Relaxed structures: amorphous SiO2/HfO2 with an oxide layer of 75% Ho and 25% Mo

Each slab has the added oxide between SiO2 below and HfO2 above. Learned potentials melted, quenched and relaxed it. DFT then relaxed only its middle, for up to 12 steps.

A slab (Hf24Ho6Mo2O111Si24), relaxed in r2SCAN:
167
Lattice="10.5 0 0 0 10.5 0 0 0 30" pbc="T T F"
O 4.05 3.231 5.395
O 6.595 4.036 5.467
O 1.349 4.02 5.647
O 7.47 6.649 5.658
O 6.12 1.372 5.804
O 5.039 7.69 5.813
O 3.249 5.728 5.877
Si 5.555 2.891 5.979
O 6.96 9.418 6.014
Si 2.902 4.169 6.127
O 9.084 4.483 6.066
Si 7.578 5.099 6.231
Si 6.583 7.89 6.294
O 8.576 0.774 6.486
Si 0.034 3.964 6.632
Si 3.808 7.034 6.642
Si 7.029 0.372 6.74
O 2.605 8.134 6.751
O 0.008 2.388 7.019
O 0.534 10.145 6.983
Si 9.966 0.881 7.296
O 5.448 2.96 7.586
Si 1.488 8.949 7.637
O 2.979 3.756 7.718
O 0.316 5.029 7.823
O 6.995 5.216 7.767
O 6.71 7.757 7.918
O 4.504 6.445 8.015
O 0.514 7.755 8.193
O 6.599 0.377 8.365
Si 4.164 3.02 8.543
Si 6.077 6.374 8.485
O 2.411 9.719 8.723
O 9.461 0.794 8.826
Si 0.559 6.25 8.834
O 3.743 1.508 8.951
Si 7.909 0.68 9.452
Si 3.498 0.03 9.568
O 9.648 6.143 9.693
O 1.78 6.325 9.928
O 4.687 9.583 10.015
O 4.097 3.489 10.141
O 6.075 6.21 10.067
O 10.235 3.097 10.194
O 7.829 2.032 10.349
O 7.828 9.921 10.53
O 3.106 0.734 11.04
Si 3.752 2.292 11.241
Si 9.412 6.079 11.271
Si 1.767 6.908 11.492
Mo 9.351 2.73 11.573
Si 6.394 6.592 11.588
O 1.717 8.571 11.642
O 5.24 1.782 11.748
O 8.02 6.829 11.705
O 9.43 0.859 12.009
O 9.068 4.652 11.972
O 0.248 6.57 12.001
Ho 4.843 9.836 12.091
Si 8.301 10.238 12.06
O 5.636 7.863 12.236
O 2.782 2.742 12.435
O 2.894 6.343 12.456
O 6.068 5.394 12.632
O 7.681 2.954 12.748
O 6.927 0.343 12.827
Si 6.448 1.969 12.84
O 0.242 2.708 12.846
O 8.877 8.978 12.849
O 1.494 0.332 13.11
Si 1.816 9.246 13.148
Si 1.621 1.95 13.328
O 3.372 8.961 13.553
Hf 7.769 5.327 13.872
Ho 4.399 6.811 13.959
O 5.656 2.427 14.151
Si 9.508 8.291 14.169
O 0.685 8.5 14.165
O 9.367 6.659 14.265
O 1.968 2.209 14.845
O 6.624 6.519 14.914
O 8.135 4.077 15.331
O 4.753 0.446 15.479
O 8.804 8.896 15.478
Si 5.704 1.741 15.623
O 3 5.604 15.675
O 7.2 1.318 16.023
Ho 0.742 6.483 16.02
O 4.345 7.802 16.011
Ho 2.671 3.453 16.328
O 2.276 9.879 16.34
O 0.641 4.382 16.373
O 4.989 2.836 16.608
O 10.201 0.531 16.758
Hf 9.243 4.197 16.892
Hf 4.406 9.627 16.88
O 9.229 6.112 16.992
Ho 7.222 7.257 16.951
Hf 8.199 10.294 16.968
O 6.374 9.332 17.087
Hf 3.82 6.417 17.377
Mo 1.32 0.366 17.457
O 5.706 5.782 17.634
O 1.759 2.056 17.81
O 1.833 7.017 17.83
O 8.671 8.632 18.164
Ho 5.831 3.75 18.344
O 3.71 0.345 18.352
O 3.456 4.487 18.418
O 8.074 0.962 18.566
O 8.086 4.025 18.552
O 4.015 8.042 18.72
O 1.099 9.858 18.904
O 0.452 4.273 19.601
O 6.646 7.555 19.628
Hf 1.863 8.014 19.64
O 5.567 2.112 19.809
O 0.101 7.458 19.98
Hf 8.675 7.994 20.03
Hf 2.336 4.397 20.067
Hf 3.966 0.898 20.213
Hf 7.26 0.955 20.265
Hf 9.121 4.334 20.317
Hf 5.059 8.248 20.439
O 5.616 10.112 20.41
O 2.777 6.291 20.671
O 2.884 2.606 20.751
O 8.342 6.051 20.792
O 3.062 9.492 20.779
O 8.217 9.736 20.849
O 8.187 2.663 20.867
O 9.539 7.912 22.448
O 4.294 0.916 22.459
O 9.543 0.917 22.452
O 4.292 4.413 22.46
O 9.541 4.414 22.455
O 4.289 7.911 22.453
O 7.011 0.912 22.65
O 1.758 7.914 22.643
O 7.009 7.913 22.642
O 1.764 0.916 22.653
O 1.761 4.414 22.654
O 7.011 4.411 22.652
Hf 2.878 2.665 22.944
Hf 8.127 2.663 22.937
Hf 2.875 6.165 22.937
Hf 8.125 6.163 22.931
Hf 2.875 9.663 22.935
Hf 8.125 9.662 22.929
Hf 0.289 0.912 24.04
Hf 5.54 0.91 24.044
Hf 0.286 4.413 24.043
Hf 5.539 4.412 24.045
Hf 0.286 7.913 24.035
Hf 5.538 7.911 24.038
O 4.241 2.666 24.423
O 9.49 2.665 24.415
O 4.24 6.166 24.415
O 9.488 6.168 24.41
O 4.241 9.661 24.41
O 9.49 9.664 24.405
O 1.432 2.664 24.467
O 6.684 2.66 24.463
O 1.431 6.166 24.461
O 6.683 6.164 24.459
O 1.433 9.66 24.46
O 6.685 9.659 24.46

A slab (Hf24Ho6Mo2O111Si24), relaxed in r2SCAN:
167
Lattice="10.5 0 0 0 10.5 0 0 0 30" pbc="T T F"
O 5.556 5.339 5.499
O 2.915 6.08 5.526
O 3.831 10.454 5.539
O 4.749 7.971 5.62
O 6.627 9.704 5.642
O 1.243 9.675 5.773
Si 4.431 6.442 6.005
O 9.223 9.119 6.041
O 7.293 3.114 6.051
Si 5.069 9.499 6.078
O 1.045 4.351 6.16
O 0.517 7.113 6.158
Si 2.395 0.167 6.337
O 1.891 1.73 6.391
Si 1.555 5.878 6.415
O 9.864 2.401 6.463
Si 6.113 4.17 6.497
Si 0.204 8.68 6.55
Si 7.862 9.688 6.719
Si 0.844 2.901 6.896
Si 8.362 2.306 7.029
O 4.822 3.277 6.97
O 8.015 0.734 7.208
O 4.457 6.346 7.619
O 5.171 9.845 7.677
O 6.718 4.893 7.836
O 2.683 10.059 7.823
O 7.599 8.615 7.934
O 1.917 5.953 7.997
O 0.293 8.938 8.157
Si 4.509 2.993 8.549
O 8.348 3.036 8.5
O 0.941 3.118 8.51
O 3.85 1.557 8.748
Si 3.371 5.82 8.681
Si 4.021 10.445 8.659
Si 7.117 3.914 9.08
O 3.652 4.265 9.099
O 5.879 2.947 9.418
O 5.602 7.613 9.388
Si 6.985 8.466 9.414
Si 0.091 8.669 9.737
O 10.302 7.084 9.88
Si 0.553 3.116 10.075
O 3.528 6.513 10.161
O 9.415 9.727 10.154
O 4.035 10.055 10.202
O 10.241 1.75 10.276
O 10.256 4.495 10.325
O 7.577 4.744 10.338
O 7.858 7.45 10.299
O 6.574 9.754 10.32
Si 4.901 7.109 10.742
O 1.271 9.002 10.816
Si 10.353 5.94 11.025
Si 9.525 0.572 11.097
Si 7.607 6.121 11.143
O 1.737 3.119 11.182
Si 5.228 9.769 11.258
O 5.991 6.148 11.646
O 8.131 1.021 11.673
O 4.792 8.298 11.812
O 1.175 6.133 11.875
O 8.983 6.029 12.015
O 10.487 0.157 12.398
Si 1.091 9.426 12.399
O 3.776 4.051 12.547
O 5.423 0.183 12.564
Si 2.316 3.446 12.662
O 2.483 9.803 13.061
O 0.378 8.256 13.334
O 7.863 8.581 13.293
Ho 7.511 0.197 13.457
O 2.279 2.062 13.552
Ho 4.992 5.371 13.63
O 1.302 4.289 13.708
Hf 1.504 6.374 13.795
O 3.355 6.716 13.911
Ho 3.766 0.628 13.993
O 7.085 4.252 13.982
O 8.877 1.981 14.146
Hf 9.108 8.104 14.635
O 6.348 1.748 14.769
Ho 0.529 2.42 14.909
Mo 7.635 2.961 15.036
O 4.287 3.883 15.256
O 0.286 6.912 15.405
O 5.605 6.333 15.564
O 8.65 9.816 15.559
O 9.511 3.692 15.813
O 8.157 6.826 15.848
O 3.291 0.152 16.002
O 0.426 0.64 16.302
O 2.528 5.681 16.343
Si 6.932 5.993 16.43
O 1.954 3.072 16.614
O 7.202 4.363 16.594
Mo 3.492 3.912 16.79
O 7.924 1.941 16.899
Ho 4.315 7.249 17.081
Hf 9.091 0.292 17.238
Hf 1.094 6.642 17.18
O 2.284 8.262 17.329
Hf 1.967 10.268 17.287
O 4.482 2.726 17.677
Hf 8.895 3.62 17.701
O 10.13 5.342 17.863
O 6.433 6.405 17.933
O 5.091 8.942 18.062
O 4.032 5.262 18.202
O 10.295 9.274 18.154
O 10.016 2.062 18.414
O 2.367 0.925 18.923
O 7.829 10.034 18.89
O 1.659 6.024 19.218
O 8.259 4.726 19.425
Ho 4.319 2.047 19.704
Hf 6.083 9.09 19.659
Hf 0.907 1.954 19.898
Hf 10.241 5.519 19.851
Hf 6.654 5.854 19.888
Hf 9.344 9.087 19.891
O 2.589 3.404 19.992
O 7.642 7.632 20.027
Hf 3.322 5.243 20.079
O 5.188 0.207 20.42
O 5.152 4.115 20.38
O 4.984 7.077 20.352
O 10.344 0.284 20.473
O 0.011 3.7 20.495
O 10.241 7.387 20.473
O 1.283 2.037 22.078
O 6.533 2.038 22.076
O 1.284 5.538 22.081
O 6.534 5.539 22.078
O 1.287 9.032 22.083
O 6.535 9.035 22.079
O 4.007 2.046 22.272
O 9.256 2.036 22.27
O 4.005 5.548 22.274
O 9.257 5.54 22.274
O 4.007 9.043 22.274
O 9.258 9.037 22.274
Hf 5.122 0.293 22.56
Hf 10.372 0.288 22.561
Hf 5.121 3.796 22.56
Hf 10.372 3.789 22.561
Hf 5.124 7.295 22.562
Hf 10.376 7.289 22.566
Hf 2.536 2.044 23.662
Hf 7.784 2.037 23.661
Hf 2.536 5.544 23.666
Hf 7.787 5.538 23.663
Hf 2.539 9.042 23.667
Hf 7.787 9.037 23.663
O 1.241 0.294 24.036
O 6.489 0.292 24.035
O 1.24 3.794 24.036
O 6.49 3.792 24.035
O 1.245 7.288 24.041
O 6.495 7.289 24.037
O 3.682 0.295 24.085
O 8.932 0.287 24.085
O 3.683 3.795 24.086
O 8.931 3.786 24.084
O 3.688 7.296 24.093
O 8.936 7.289 24.091

A slab (Hf24Ho6Mo2O111Si24), relaxed in r2SCAN:
167
Lattice="10.5 0 0 0 10.5 0 0 0 29" pbc="T T F"
O 7.792 6.409 5.003
O 9.318 0.576 5.117
O 5.131 6.697 5.111
O 0.735 9.336 5.141
O 4.4 3.028 5.193
O 6.5 4.325 5.156
O 9.634 3.344 5.287
O 7.236 1.981 5.442
O 1.735 3.892 5.378
O 2.828 7.731 5.4
O 10.344 5.91 5.494
Si 6.416 5.857 5.578
Si 8.843 1.992 5.777
Si 5.953 2.95 5.758
O 9.013 8.357 5.757
Si 0.259 4.372 5.898
Si 9.833 9.723 5.853
Si 9.035 6.769 5.959
Si 2.049 9.017 5.998
Si 3.193 3.701 6.106
O 2.794 10.474 6.106
Si 3.943 6.858 6.214
O 3.531 5.275 6.587
O 3.059 2.506 7.229
O 6.294 5.914 7.207
O 9.304 1.963 7.346
O 5.747 2.725 7.347
Si 2.815 0.906 7.458
O 0.318 4.396 7.525
O 8.743 6.346 7.531
O 4.352 7.884 7.45
O 1.593 8.544 7.481
O 9.842 10.011 7.453
O 1.346 0.961 8.149
Si 10.226 0.905 8.18
O 3.918 0.04 8.344
Si 7.461 5.685 8.309
O 7.516 4.09 8.626
Si 4.361 8.999 8.599
Si 6.47 2.875 8.838
O 1.782 6.281 8.787
Si 0.613 5.138 8.941
Si 1.768 7.898 8.955
O 5.805 8.953 9.311
O 7.329 1.746 9.599
O 6.819 6.44 9.589
O 3.177 8.474 9.649
O 9.7 0.804 9.692
O 5.244 3.222 9.813
O 9.92 5.925 9.774
O 1.053 3.912 9.861
O 0.533 8.317 9.882
Si 6.775 7.944 10.205
O 8.41 8.182 10.215
Si 9.828 7.412 10.48
Si 8.387 1.036 10.659
O 4.269 1.07 11.203
Si 4.543 2.663 11.154
Si 1.642 3.462 11.278
O 3.25 3.675 11.304
O 7.607 10.329 11.339
O 1.526 1.832 11.385
O 6.136 8.093 11.671
Ho 4.246 9.479 11.799
O 9.081 1.879 11.92
O 9.91 7.332 12.075
O 3.089 7.553 12.405
O 5.42 3.031 12.501
O 0.95 4.198 12.544
Si 2.016 1.145 12.752
Ho 8.089 8.708 12.791
O 2.38 10.118 12.837
Si 9.536 1.285 13.387
O 9.348 10.215 13.541
O 3.198 2.04 13.583
Ho 10.026 5.74 13.591
O 0.738 1.469 13.78
O 8.053 6.606 13.823
Si 4.818 2.523 13.907
Mo 3.195 7.565 14.142
O 4.4 9.043 14.072
O 1.688 6.241 14.258
O 5.595 1.212 14.406
O 8.906 2.243 14.517
Ho 2.139 3.859 14.504
O 4.406 6.428 14.705
O 4.601 3.689 14.996
O 7.022 8.862 15.007
O 0.148 4.351 15.472
Hf 5.546 10.134 15.508
O 9.867 6.892 15.612
Hf 7.847 7.161 15.704
O 2.197 8.217 15.686
Ho 1.765 0.311 15.798
O 2.074 2.368 16.11
Hf 9.76 2.644 16.275
O 2.724 4.993 16.255
Hf 1.127 6.355 16.331
O 10.098 0.401 16.396
O 6.678 5.787 16.429
Hf 4.77 5.289 16.457
O 3.83 10.141 16.47
O 6.413 0.495 17.253
O 8.258 3.214 17.377
O 4.391 7.073 17.626
O 8.297 8.074 17.63
O 4.199 2.171 17.721
Hf 9.933 9.463 17.819
O 0.476 2.633 17.926
Hf 2.397 3.454 17.898
O 0.816 7.787 17.859
Ho 3.077 8.853 18.11
O 1.451 10.37 18.137
O 1.271 5.226 18.182
O 4.178 4.623 18.351
Mo 5.373 1.197 18.541
Hf 8.029 3.778 19.217
O 9.228 5.455 19.212
O 4.505 10.338 19.207
O 9.545 0.085 19.262
O 6.581 5.317 19.338
Hf 7.844 7.006 19.362
Hf 0.564 1.4 19.471
Hf 4.657 6.246 19.481
Hf 0.643 6.541 19.502
O 6.302 2.38 19.623
O 2.305 2.607 19.762
O 2.648 7.378 19.836
O 6.019 7.754 19.887
O 9.634 7.883 19.935
O 9.527 2.71 20.008
O 0.821 1.296 21.575
O 4.318 1.297 21.575
O 7.819 1.298 21.576
O 0.821 6.547 21.567
O 4.322 6.548 21.567
O 7.823 6.548 21.568
O 0.821 3.823 21.765
O 4.318 3.823 21.762
O 7.82 3.824 21.764
O 0.821 9.075 21.764
O 4.326 9.076 21.764
O 7.824 9.077 21.761
Hf 2.573 7.96 22.047
Hf 6.074 7.96 22.048
Hf 2.569 2.706 22.057
Hf 6.069 2.708 22.054
Hf 9.569 2.708 22.056
Hf 9.571 7.959 22.05
Hf 0.822 0.043 23.158
Hf 4.324 0.043 23.157
Hf 7.823 0.044 23.158
Hf 0.822 5.295 23.152
Hf 4.32 5.296 23.15
Hf 7.821 5.296 23.152
O 2.569 1.336 23.533
O 6.066 1.34 23.53
O 9.573 1.338 23.53
O 2.57 6.588 23.52
O 6.071 6.591 23.522
O 9.574 6.589 23.524
O 2.571 4.146 23.582
O 9.57 4.148 23.579
O 6.069 4.15 23.576
O 2.574 9.394 23.577
O 6.076 9.397 23.579
O 9.569 9.395 23.582

A slab (Hf24Ho6Mo2O111Si24), relaxed in r2SCAN:
167
Lattice="10.5 0 0 0 10.5 0 0 0 30" pbc="T T F"
O 3.676 7.601 5.454
O 3.082 10.198 5.587
O 2.661 4.949 5.744
O 5.307 5.463 5.669
O 2.122 2.226 5.75
O 0.123 4.007 5.945
O 5.762 9.239 5.96
Si 3.829 6.07 6.051
Si 4.127 9.036 6.133
O 0.396 0.261 6.178
O 7.866 4.524 6.202
O 7.292 7.121 6.194
Si 1.979 0.696 6.326
O 8.884 2.026 6.303
Si 1.704 3.715 6.307
O 8.358 9.813 6.257
Si 6.698 5.622 6.55
Si 9.169 3.607 6.628
Si 7.172 8.71 6.626
Si 9.377 0.523 6.756
O 3.804 6.419 7.634
O 4.008 9.13 7.749
O 2.336 0.606 7.921
O 1.901 3.538 7.91
O 6.119 5.39 8.101
O 9.402 3.874 8.213
O 7.287 8.563 8.26
O 9.405 0.626 8.383
O 8.967 6.445 8.496
Si 3.455 10.267 8.745
Si 4.685 5.792 8.825
Si 9.754 5.168 9.118
O 0.86 5.498 9.17
Si 8.414 7.812 9.171
O 4.608 0.813 9.267
Si 2.041 4.307 9.311
O 3.622 4.71 9.451
O 9.617 8.802 9.525
Si 9.563 10.402 9.806
O 2.7 9.388 9.862
O 4.934 6.86 10.018
O 6.566 2.392 10.321
O 1.71 3.232 10.504
O 7.605 7.499 10.511
O 0.431 0.151 10.594
Si 5.127 1.641 10.577
O 8.346 0.406 10.725
O 9.348 4.94 10.671
Si 1.784 9.91 11.081
O 4.066 2.617 11.304
Si 7.362 1.455 11.454
O 2.607 0.68 11.624
Si 2.481 2.319 11.639
Si 4.68 7.163 11.602
O 5.867 0.652 11.727
O 3.254 6.484 11.97
O 1.539 8.642 12.05
Si 7.389 7.382 12.07
Si 9.794 5.379 12.173
O 0.711 6.138 12.209
O 4.667 8.651 12.178
O 6.043 6.468 12.34
Si 1.913 7.149 12.586
O 8.656 6.525 12.652
O 7.871 2.111 12.782
O 7.389 8.77 12.879
O 1.732 2.553 13.044
O 9.542 4.267 13.264
Ho 5.452 10.002 13.624
O 9.557 10.438 13.886
O 4.03 1.389 14.179
Ho 9.575 2.096 14.238
Ho 7.559 5.117 14.227
O 2.161 7.26 14.193
O 3.178 4.102 14.499
Hf 8.688 8.877 14.511
Mo 2.703 2.446 14.835
O 7.563 7.03 15.138
O 2.039 0.151 15.243
O 10.264 7.76 15.162
O 4.266 9.149 15.382
O 7.069 9.806 15.359
Si 1.206 7.251 15.501
O 0.955 2.365 15.557
O 8.405 3.647 15.558
O 5.945 4.65 15.622
O 1.408 5.74 16.136
O 9.016 1.133 16.307
Mo 2.916 9.717 16.346
Ho 3.998 4.871 16.416
O 3.476 2.65 16.577
O 1.929 8.169 16.695
O 6.26 1.799 16.927
Hf 7.12 3.715 17.018
Hf 7.437 0.146 17.146
Ho 6.677 7.4 17.058
Si 0.747 5.245 17.546
Hf 10.327 1.852 17.621
O 4.754 6.479 17.637
O 3.638 0.186 17.668
O 9.751 5.667 17.719
O 8.396 8.819 17.688
O 0.994 3.639 17.786
O 1.045 0.307 17.866
O 7.259 5.49 18.017
O 5.856 9.42 17.989
O 5.061 3.95 18.186
Hf 4.653 1.987 18.273
O 8.665 3.185 18.46
O 1.758 5.73 18.742
O 8.769 0.667 18.862
O 3.012 2.139 19.493
Hf 8.744 5.598 19.508
Hf 5.202 5.651 19.492
O 6.255 1.803 19.553
Hf 8.871 9.106 19.593
Hf 1.765 0.516 19.713
O 6.58 7.216 19.659
O 0.422 2.056 19.763
Hf 1.717 3.77 19.776
O 9.764 7.324 19.791
Hf 5.286 8.81 19.784
O 3.922 7.261 19.945
Hf 8.041 2.235 20.087
Ho 1.771 7.448 20.135
O 0.26 9.653 20.31
O 3.336 9.732 20.278
O 7.16 4.377 20.361
O 3.499 4.611 20.367
O 10.397 4.596 20.363
O 7.08 9.669 20.398
O 1.74 0.725 21.961
O 5.24 0.728 21.955
O 8.731 0.727 21.958
O 1.742 5.976 21.965
O 5.244 5.979 21.967
O 8.733 5.977 21.969
O 1.744 3.447 22.154
O 5.241 3.45 22.159
O 8.739 3.451 22.157
O 1.743 8.697 22.157
O 5.245 8.697 22.16
O 8.742 8.697 22.157
Hf 3.493 4.564 22.448
Hf 10.492 4.564 22.446
Hf 3.495 9.811 22.441
Hf 6.992 9.813 22.441
Hf 10.491 9.812 22.442
Hf 6.99 4.567 22.451
Hf 1.742 1.975 23.544
Hf 5.24 1.973 23.544
Hf 8.738 1.976 23.543
Hf 1.743 7.227 23.549
Hf 5.244 7.226 23.554
Hf 8.741 7.228 23.553
O 3.494 0.677 23.914
O 6.987 0.68 23.915
O 10.484 0.68 23.914
O 3.492 5.929 23.923
O 6.989 5.93 23.931
O 10.493 5.93 23.921
O 3.489 3.119 23.973
O 6.99 3.122 23.973
O 10.493 3.12 23.966
O 3.493 8.372 23.971
O 6.995 8.375 23.976
O 10.493 8.373 23.971

A slab (Hf24Ho6Mo2O111Si24), relaxed in r2SCAN:
167
Lattice="10.5 0 0 0 10.5 0 0 0 30" pbc="T T F"
O 2.317 4.683 5.424
O 4.77 3.497 5.617
O 10.159 4.002 5.586
O 4.715 6.122 5.694
O 7.372 3.883 5.976
Si 3.841 4.795 6.016
O 1.594 2.268 6.197
Si 1.159 3.825 6.212
O 6.919 7.622 6.228
O 6.469 1.469 6.449
Si 6.066 3.047 6.5
Si 8.874 3.632 6.538
O 2.811 0.039 6.57
O 8.157 9.908 6.571
Si 5.41 7.195 6.704
O 8.982 2.022 6.831
O 4.389 8.449 6.772
O 9.612 7.793 6.984
Si 7.846 0.887 7.127
Si 8.081 8.376 7.112
Si 2.26 1.358 7.346
Si 3.17 9.232 7.463
O 3.602 4.779 7.615
O 1.856 8.238 7.63
O 1.033 4.197 7.799
O 8.996 4.578 7.86
O 5.712 3.369 8.072
Si 0.318 7.854 8.105
O 3.384 2.216 8.159
O 5.585 6.609 8.219
O 1.217 0.791 8.449
Si 4.162 3.597 8.557
O 7.768 0.681 8.712
Si 10.361 4.846 8.713
O 7.567 8.204 8.671
O 3.718 9.927 8.839
O 0.245 6.421 8.879
O 10.392 9.069 9.082
Si 6.412 7.356 9.399
Si 0.472 0.021 9.658
O 4.018 3.889 10.118
O 10.285 4.034 10.089
O 5.292 8.254 10.119
O 5.695 0.367 10.224
Si 4.601 9.702 10.161
Si 7.336 0.448 10.325
O 10.14 1.279 10.307
O 7.354 6.803 10.606
O 7.958 9.509 10.794
Si 0.194 2.72 10.98
O 1.831 2.656 10.989
O 1.182 9.834 10.96
O 9.869 7.735 11.189
Si 8.29 7.994 11.277
O 1.883 7.3 11.382
Si 3.179 3.436 11.453
O 3.851 9.69 11.617
O 7.474 1.347 11.688
Si 0.743 8.428 11.658
O 2.747 4.846 12.164
O 4.093 2.572 12.43
O 10.066 2.858 12.422
Si 2.691 6.393 12.471
O 4.168 7.113 12.544
O 7.994 7.914 12.839
Si 4.235 8.694 12.845
Ho 5.576 1.403 13.268
O 0.641 8.787 13.252
O 5.691 9.178 13.321
Ho 8.813 1.648 13.552
O 1.99 6.723 13.901
Si 7.154 8.682 13.943
O 3.188 9.037 14.079
O 7.713 10.174 14.299
O 6.989 2.738 14.356
Si 1.7 8.259 14.354
O 0.121 0.894 14.601
O 7.044 7.606 15.11
O 4.647 0.763 15.186
O 1.468 8.688 15.865
O 4.21 4.625 16.022
O 8.75 1.84 16.056
Hf 7.6 3.502 16.197
O 1.776 5.725 16.158
O 2.235 0.984 16.267
Mo 0.382 1.286 16.302
O 9.015 5 16.255
Hf 3.59 9.725 16.269
Ho 7.145 0.214 16.373
O 3.893 7.491 16.391
Ho 3.853 2.498 16.609
Hf 7.937 6.815 16.737
O 0.447 2.951 16.85
O 6.592 5.258 16.936
Mo 3.345 5.876 16.933
O 6.078 2.249 17.029
O 7.726 8.794 17.267
O 5.3 9.789 17.259
O 10.331 0.087 17.505
Ho 0.374 5.055 17.662
O 9.694 7.003 17.914
O 2.594 3.998 18.056
Ho 0.817 8.627 18.085
O 2.735 9.748 18.114
O 1.991 6.777 18.42
O 7.687 3.483 18.54
O 7.584 0.364 18.6
O 4.008 1.719 18.627
O 4.417 5.857 18.661
O 7.203 6.938 18.771
Hf 6.292 5.087 18.936
Hf 6.356 8.992 18.888
Hf 6.102 1.823 19.071
O 9.961 5.136 19.743
O 4.683 8.263 19.685
O 5.242 3.573 19.817
O 9.981 8.829 19.843
O 5.423 0.129 19.927
O 10.009 1.791 19.915
Hf 3.216 3.38 19.892
Hf 3.438 10.421 19.919
Hf 3.201 7.005 20.039
Hf 8.915 7.029 19.969
Hf 8.974 0.111 20.087
Hf 8.945 3.43 20.172
O 2.225 8.753 20.525
O 7.593 8.777 20.543
O 2.408 1.639 20.559
O 7.514 1.824 20.639
O 2.464 5.15 20.607
O 7.519 5.227 20.583
O 3.514 3.469 22.206
O 8.765 3.466 22.209
O 3.51 6.976 22.204
O 8.762 6.965 22.208
O 3.516 10.467 22.201
O 8.767 10.46 22.209
O 0.989 3.469 22.397
O 6.241 3.467 22.403
O 0.985 6.97 22.397
O 6.237 6.967 22.4
O 0.99 10.468 22.396
O 6.242 10.467 22.402
Hf 2.107 1.718 22.687
Hf 7.356 1.716 22.695
Hf 2.103 5.221 22.688
Hf 7.353 5.219 22.694
Hf 2.106 8.719 22.686
Hf 7.355 8.717 22.693
Hf 4.769 3.466 23.79
Hf 10.021 3.466 23.79
Hf 4.766 6.969 23.788
Hf 10.019 6.967 23.79
Hf 4.769 10.466 23.787
Hf 10.024 10.464 23.789
O 0.67 1.716 24.21
O 3.478 1.72 24.158
O 5.918 1.716 24.216
O 8.73 1.719 24.165
O 0.668 5.218 24.213
O 3.474 5.223 24.159
O 5.915 5.218 24.216
O 8.728 5.219 24.163
O 0.67 8.717 24.212
O 3.477 8.723 24.159
O 5.917 8.715 24.215
O 8.728 8.716 24.166
